Relaxed point defects in Cu2SiZnS4 (I-4)

Each is one defect in a periodic cell, named by the atoms that it adds and removes. Nearby atoms may have rearranged, and its site needn't be the most stable one. Unless it was free, the lattice is the bulk crystal's, which may come from another functional.

One Zn vacancy (Cu16S32Si8Zn7, net moment 1.5 μB), relaxed in r2SCAN:
63
Lattice="-10.5256 0 0 0 -10.5256 0 15.7883 15.7883 10.3514" pbc="T T T"
Cu -10.522 -5.256 0
Cu -0.003 -0.006 0
S -3.903 -6.658 1.224
S 1.369 -6.674 1.23
S -6.636 -3.857 1.23
S -1.36 -3.858 1.236
S -3.89 -1.406 1.23
S 1.36 -1.405 1.236
S -6.623 1.395 1.224
S -1.369 1.411 1.23
Zn -2.614 -5.259 2.589
Zn 2.628 -5.246 2.587
Cu -5.263 -2.631 2.573
Cu 0 -2.631 2.588
Zn -2.628 -0.017 2.587
Zn 2.614 -0.003 2.589
Cu -5.263 2.631 2.588
Cu 0 2.631 2.603
S -4.043 -4.001 3.946
S 1.227 -3.992 3.94
S -1.227 -1.271 3.94
S 4.043 -1.262 3.946
S 1.226 1.258 3.946
S -1.226 4.004 3.946
S -4.027 1.271 3.951
S 4.027 3.992 3.951
Cu 2.625 -2.628 5.176
Si -0.049 0.035 5.214
Si 5.259 0.009 5.188
Cu -2.572 2.58 5.209
Cu 2.572 2.683 5.209
Si 0.049 5.228 5.214
Si 5.267 5.253 5.188
Cu -2.625 7.891 5.176
S 3.984 1.234 6.411
S 6.541 4.029 6.411
S 3.986 6.484 6.416
S 9.261 6.479 6.408
S 1.264 9.309 6.408
S 6.539 9.305 6.416
S 9.351 1.289 6.456
S 1.175 3.974 6.456
Cu 2.577 5.21 7.707
Zn 10.526 7.894 7.748
Cu 7.949 10.579 7.707
Zn 5.263 2.631 7.779
Cu 7.947 5.208 7.82
Zn 5.263 7.894 7.764
Cu 2.578 10.58 7.82
S 9.183 3.806 9.072
S 3.848 3.896 9.12
S 6.673 6.618 9.111
S 11.923 6.616 9.116
S 3.852 9.171 9.111
S 9.128 9.173 9.116
S 6.678 11.893 9.12
S 11.868 11.982 9.072
Si 7.904 7.898 10.339
Si 13.148 7.89 10.339
Cu 10.577 10.584 10.318
Si 13.122 13.108 10.313
Si 7.929 13.205 10.313
Cu 10.474 15.729 10.318
